Relaxed surfaces of Tl8Al6Si6O24FCl (P23)

Miller indices refer to the conventional cell with roughly a = 9.3 Å. A slab's termination, or an adsorbate's site, needn't be the most stable one. Unless it was free, the lattice is the bulk crystal's, which may come from another functional.

A (111) slab (12 Al, 2 Cl, 2 F, 48 O, 12 Si and 16 Tl atoms), relaxed in r2SCAN with the first 38 atoms held:
92
Lattice="13.1963 0 0 6.5981 11.4283 0 0 0 25.0694" pbc="T T F"
O 13.261 4.81 10.756
O 10.731 8.968 10.756
O 15.597 9.079 10.756
Al 11.549 4.761 11.099
Si 14.849 4.764 11.094
Si 9.897 7.615 11.094
Al 16.495 7.621 11.099
Al 11.545 10.475 11.099
Si 14.842 10.478 11.094
O 15.371 6.294 11.235
O 10.962 6.398 11.235
O 13.256 10.165 11.235
Tl 4.425 2.555 11.557
Tl 8.771 2.555 11.557
Tl 6.598 6.319 11.557
F 6.598 3.809 12.444
O 15.152 3.975 12.482
O 9.063 7.747 12.482
O 15.374 11.134 12.482
O 11.241 3.901 12.587
O 17.394 7.784 12.587
O 10.954 11.171 12.587
Tl 0 0 12.707
O 2.482 1.364 13.451
O 10.775 1.467 13.451
O 6.538 8.597 13.451
Si 3.299 0.004 13.794
Si 11.543 2.855 13.794
Al 14.844 2.858 13.789
Si 4.952 8.569 13.794
Al 8.25 8.572 13.789
Al 16.495 11.426 13.789
O 13.132 2.552 13.949
O 17.617 10.097 13.949
O 8.84 10.208 13.949
Tl 10.782 6.225 14.152
Tl 15.61 6.225 14.152
Tl 13.196 10.406 14.152
Tl 6.598 3.809 6.891
O 3.938 0.153 7.347
O 11.095 3.334 7.347
O 4.762 7.942 7.347
Tl 13.296 2.922 7.613
Tl 9.078 9.881 7.613
Tl 17.214 10.054 7.613
O 6.445 1.004 7.942
O 9.104 5.08 7.942
O 4.245 5.344 7.942
Cl 0 0 8.258
Si 4.845 0.917 8.385
O 4.471 2.546 8.448
O 8.756 2.599 8.448
Si 9.979 3.738 8.385
O 6.568 6.284 8.448
Si 4.97 6.774 8.385
Al 7.955 1.134 8.676
Al 3.602 3.972 8.676
Al 8.237 6.323 8.676
O 8.506 0.098 9.874
O 4.768 0.328 9.902
O 2.43 4.013 9.874
O 10.529 3.965 9.902
O 4.498 7.135 9.902
O 8.859 7.317 9.874
Tl 13.196 7.619 9.929
O 8.854 0.263 15.141
O 2.399 3.629 15.141
Tl 6.598 3.809 15.07
O 8.541 7.537 15.141
Cl 13.196 7.619 15.057
O 4.157 0.168 15.176
O 10.972 3.516 15.176
O 4.666 7.744 15.176
Al 5.088 1.157 16.191
Al 9.651 3.828 16.191
Al 5.056 6.444 16.191
O 8.542 2.584 16.43
O 4.565 2.738 16.43
O 6.687 6.106 16.43
O 6.693 0.764 16.509
Si 8.354 0.928 16.544
Si 3.225 3.729 16.544
O 3.913 5.25 16.509
O 9.188 5.415 16.509
Si 8.215 6.771 16.544
F 0 0 17.508
Tl 13.362 2.558 17.73
Tl 8.73 10.006 17.73
Tl 17.496 10.293 17.73
O 9.119 0.353 17.791
O 2.344 3.355 17.791
O 8.331 7.721 17.791

A (110) slab (12 Al, 2 Cl, 2 F, 48 O, 12 Si and 16 Tl atoms), relaxed in r2SCAN with the first 35 atoms held:
92
Lattice="9.3312 0 0 0 13.1963 0 0 0 27.601" pbc="T T F"
O 1.331 4.423 11.441
Tl 6.373 6.598 11.449
O 6.003 2.178 11.462
O 7.916 9.08 11.628
O 3.237 10.731 11.621
Tl 1.536 0 11.69
O 3.328 2.4 11.685
O 8 4.176 11.688
O 4.491 0.06 11.921
O 9.174 6.534 11.907
Si 4.666 1.646 12.217
Si 0 4.945 12.209
Al 0 8.246 12.215
Al 4.666 11.545 12.211
O 4.84 1.942 13.803
O 0.158 4.643 13.798
F 0 0 13.863
Tl 7.795 2.173 13.863
Tl 2.959 4.184 13.863
Cl 4.666 6.598 13.863
O 0.158 8.554 13.927
Tl 2.959 9.012 13.863
Tl 7.795 11.023 13.863
O 4.84 11.255 13.922
Al 4.666 1.652 15.514
Al 0 4.951 15.51
Si 0 8.251 15.516
Si 4.666 11.55 15.509
O 9.174 6.663 15.818
O 4.491 13.136 15.804
Tl 1.536 0 16.036
O 8 9.02 16.037
O 3.328 10.796 16.04
O 3.237 2.465 16.105
O 7.916 4.117 16.097
Tl 2.358 10.636 6.706
Tl 2.515 2.292 6.777
Tl 7.308 4.277 7.062
Tl 7.782 9.317 7.114
O 5.031 4.601 7.418
O 0.218 10.856 7.419
O 0.312 2.077 7.455
Cl 3.232 12.916 8.251
F 8.487 7.72 8.793
Si 9.269 1.664 8.942
Si 4.606 4.898 8.915
Al 9.24 11.54 8.97
O 8.969 0.063 9.212
Tl 1.128 6.511 9.182
O 4.332 6.538 9.194
Tl 6.173 0.094 9.282
O 7.867 2.454 9.37
O 3.257 4.108 9.382
Al 4.414 8.2 9.427
O 3.003 9.157 9.448
O 7.709 10.756 9.473
O 5.869 4.542 9.923
O 5.839 8.945 9.945
O 1.134 2.061 10.003
O 1.118 11.01 10.139
Al 2.285 3.247 10.534
Al 6.953 3.33 10.551
Si 6.956 9.932 10.622
Si 2.198 9.95 10.64
O 1.511 8.784 11.551
O 6.183 10.989 11.595
Tl 6.391 6.698 16.188
O 6.053 2.194 16.435
O 1.341 4.296 16.439
O 1.269 8.803 16.359
O 5.978 11.121 16.386
Al 6.939 9.85 17.133
Si 2.38 3.326 17.177
Si 7.042 3.263 17.152
Al 2.425 9.812 17.158
O 5.942 8.686 17.874
O 1.594 2.228 18.131
O 7.978 2.327 18.128
O 3.333 4.203 18.148
O 6.214 4.252 18.136
O 1.416 10.985 18.12
O 3.315 8.772 18.172
O 7.986 10.881 18.205
Tl 5.81 13.097 18.195
Al 0.09 1.572 18.442
Al 4.764 5.07 18.404
Tl 1.715 6.819 18.428
Si 0.018 11.587 18.42
O 4.575 6.667 18.836
O 9.297 13.103 18.885
Si 4.734 8.355 18.964
O 4.905 8.935 20.377

A (211) slab (18 Al, 3 Cl, 3 F, 72 O, 18 Si and 24 Tl atoms), relaxed in r2SCAN with the first 50 atoms held:
138
Lattice="13.1963 0 0 0 16.1621 0 0 0 25.7316" pbc="T T F"
O 10.715 1.007 10.913
O 2.465 9.087 10.898
O 2.422 1.007 11.016
O 10.796 9.087 11.009
O 4.423 4.178 12.034
Tl 4.184 7.095 11.965
Tl 9.012 7.095 11.965
O 8.776 12.28 12.027
O 0.064 1.506 12.101
O 8.833 4.178 12.137
Tl 0 4.5 12.058
O 13.136 9.566 12.095
O 4.356 12.28 12.139
Tl 4.425 15.275 12.104
Tl 8.771 15.275 12.104
Tl 0 12.483 12.337
Si 1.653 1.35 12.404
Al 11.549 1.345 12.407
Al 1.652 9.43 12.405
Si 11.55 9.425 12.408
O 2.175 2.746 13.047
O 10.962 2.843 13.081
O 11.019 10.813 13.064
O 2.242 10.918 13.102
F 6.598 0 13.359
O 1.956 0.144 13.45
Tl 6.598 2.661 13.359
Al 3.299 4.042 13.361
Si 9.897 4.038 13.354
Cl 6.598 8.081 13.359
Tl 6.598 11.038 13.359
Si 3.299 12.125 13.363
Al 9.897 12.12 13.356
O 11.241 0.038 13.524
O 10.731 5.426 13.487
O 2.4 5.531 13.524
O 1.942 8.133 13.536
O 11.255 8.231 13.467
O 2.482 13.52 13.493
O 10.775 13.618 13.528
O 0.06 6.395 14.337
Si 1.646 6.737 14.309
Al 11.545 6.732 14.312
Al 1.647 14.817 14.31
Si 11.543 14.812 14.313
O 13.132 14.474 14.359
O 9.063 3.7 14.707
O 4.117 11.782 14.722
O 4.198 3.7 14.819
O 9.02 11.782 14.826
O 9.013 6.215 7.267
Tl 10.637 4.661 7.414
O 4.077 14.156 7.397
Tl 2.28 12.699 7.65
Tl 11.248 12.002 7.762
Tl 6.373 1.777 8.234
Tl 1.903 4.107 8.164
Tl 6.736 9.916 8.308
O 6.476 15.128 8.284
O 11.152 1.527 8.393
O 1.871 1.713 8.386
O 6.704 7.108 8.377
O 2.048 9.825 8.383
O 11.325 9.875 8.363
Si 8.322 6.762 8.586
Si 4.862 14.793 8.606
Tl 0.097 8.468 8.811
Al 5.166 6.903 9.023
Al 7.995 14.959 8.985
O 4.357 0.13 9.097
O 8.906 0.212 9.141
Tl 13.128 1.234 9.094
O 8.906 8.195 9.131
O 4.199 8.281 9.107
Al 3.184 1.356 9.518
Si 9.987 1.416 9.524
Al 10.059 9.486 9.491
Si 3.162 9.558 9.488
O 9.104 2.781 9.607
F 0.019 3.472 9.584
Cl 0.052 14.921 9.556
O 4.126 2.864 9.661
O 4.714 5.406 9.689
O 4.155 10.856 9.658
O 9.053 10.96 9.657
O 8.498 13.533 9.729
O 8.415 5.627 9.775
O 4.85 13.793 9.91
O 6.526 3.587 10.514
Si 4.947 3.989 10.497
Al 8.251 4.043 10.483
O 6.681 11.718 10.513
Al 4.96 12.148 10.501
Si 8.264 12.091 10.49
Tl 6.436 15.025 15.715
O 2.232 6.909 15.819
Tl 11.256 9.931 15.844
O 10.98 14.981 15.829
Tl 2.086 1.739 15.868
Tl 11.074 1.969 15.909
O 10.878 6.993 15.896
Tl 2.018 10.093 15.878
O 2.329 15.081 15.877
O 6.537 4.139 15.976
O 6.661 12.193 15.953
Tl 6.767 6.859 16.122
Si 4.943 3.954 16.23
Al 8.282 3.987 16.241
Al 4.921 12.105 16.236
Si 8.254 12.069 16.221
F 0.098 11.525 16.312
O 4.478 13.707 16.734
Cl 0.016 3.765 16.769
O 8.81 5.538 16.823
Al 3.497 6.736 16.897
O 8.753 13.458 16.9
Al 9.698 14.848 16.9
O 4.388 5.305 16.957
O 8.599 2.569 17.206
O 4.633 2.685 17.197
Si 9.981 6.637 17.203
O 8.592 10.853 17.241
Si 3.201 14.649 17.186
O 4.563 10.723 17.256
O 9.087 8.018 17.504
O 9.209 0.065 17.726
Al 5.068 1.136 17.713
O 4.078 8.121 17.687
Al 8.084 9.326 17.734
O 3.933 16.073 17.658
Tl 0.087 13.54 17.856
O 6.704 0.811 17.987
Si 8.258 1.325 18.188
O 6.48 9.096 18.231
Si 4.893 9.446 18.166
Tl 13.103 6.232 18.259
O 2.282 13.956 18.27
O 10.875 6.241 18.445

A (100) slab (12 Al, 2 Cl, 2 F, 48 O, 12 Si and 16 Tl atoms), relaxed in r2SCAN with the first 52 atoms held:
92
Lattice="9.3312 0 0 0 9.3312 0 0 0 33.341" pbc="T T F"
O 1.415 4.491 11.768
O 7.916 4.84 11.768
O 4.491 1.331 11.853
O 4.84 8 11.853
Tl 1.536 1.536 11.974
Tl 7.795 7.795 11.974
Si 4.666 0 12.765
Al 0 4.666 12.773
Tl 6.373 2.959 13.396
Tl 2.959 6.373 13.396
O 6.003 0.158 13.674
O 3.328 9.174 13.674
O 9.174 3.237 13.766
O 0.158 6.094 13.766
O 1.331 1.415 14.928
O 8 7.916 14.928
Al 2.336 0 15.103
Al 6.995 0 15.103
Si 0 2.328 15.103
Cl 4.666 4.666 15.103
Si 0 7.004 15.103
O 8 1.415 15.277
O 1.331 7.916 15.277
O 0.158 3.237 16.44
O 9.174 6.094 16.44
O 3.328 0.158 16.531
O 6.003 9.174 16.531
Tl 2.959 2.959 16.81
Tl 6.373 6.373 16.81
Si 4.666 0 17.441
Al 0 4.666 17.433
Tl 7.795 1.536 18.232
Tl 1.536 7.795 18.232
O 4.84 1.331 18.353
O 7.916 4.491 18.438
O 1.415 4.84 18.438
O 4.491 8 18.353
O 3.237 3.328 19.611
O 6.094 6.003 19.611
F 0 0 19.768
Al 4.666 2.336 19.768
Si 2.328 4.666 19.768
Si 7.004 4.666 19.768
Al 4.666 6.995 19.768
O 6.094 3.328 19.926
O 3.237 6.003 19.926
O 1.415 4.491 21.099
O 7.916 4.84 21.099
O 4.491 1.331 21.184
O 4.84 8 21.184
Tl 1.536 1.536 21.305
Tl 7.795 7.795 21.305
Tl 4.168 2.119 6.421
O 3.361 0.136 7.062
Si 3.745 0.033 8.61
O 4.642 1.364 8.981
O 4.529 7.999 9.003
O 1.531 4.52 9.142
O 7.871 4.835 9.137
Al 0.104 5.402 9.144
O 2.391 0.098 9.595
Tl 1.242 7.727 9.569
Al 4.765 2.311 10.417
Al 4.612 7.024 10.407
Si 2.444 4.639 10.504
Si 6.92 4.654 10.471
O 5.874 5.854 10.488
O 6.282 3.181 10.565
O 3.515 3.492 10.555
O 3.057 6.156 10.571
F 0.906 8.274 11.767
Si 4.692 0.009 22.069
Al 0.006 4.665 22.094
Tl 6.247 3.348 22.773
Tl 3.258 6.114 22.791
O 5.998 0.177 23.033
O 9.162 3.202 23.05
O 0.17 6.053 23.132
O 3.42 9.189 23.084
Al 7.325 0.139 24.058
Al 2.05 9.25 24.056
O 8.311 8.136 24.179
O 1.195 1.337 24.291
Cl 5.849 5.865 24.362
Si 9.304 2.429 24.481
Si 0.077 6.964 24.47
O 7.883 1.61 24.65
O 1.542 7.731 24.559
O 0.201 3.357 25.745
O 9.188 6.201 25.848
Tl 1.835 4.914 26.378
Tl 7.497 4.673 26.577
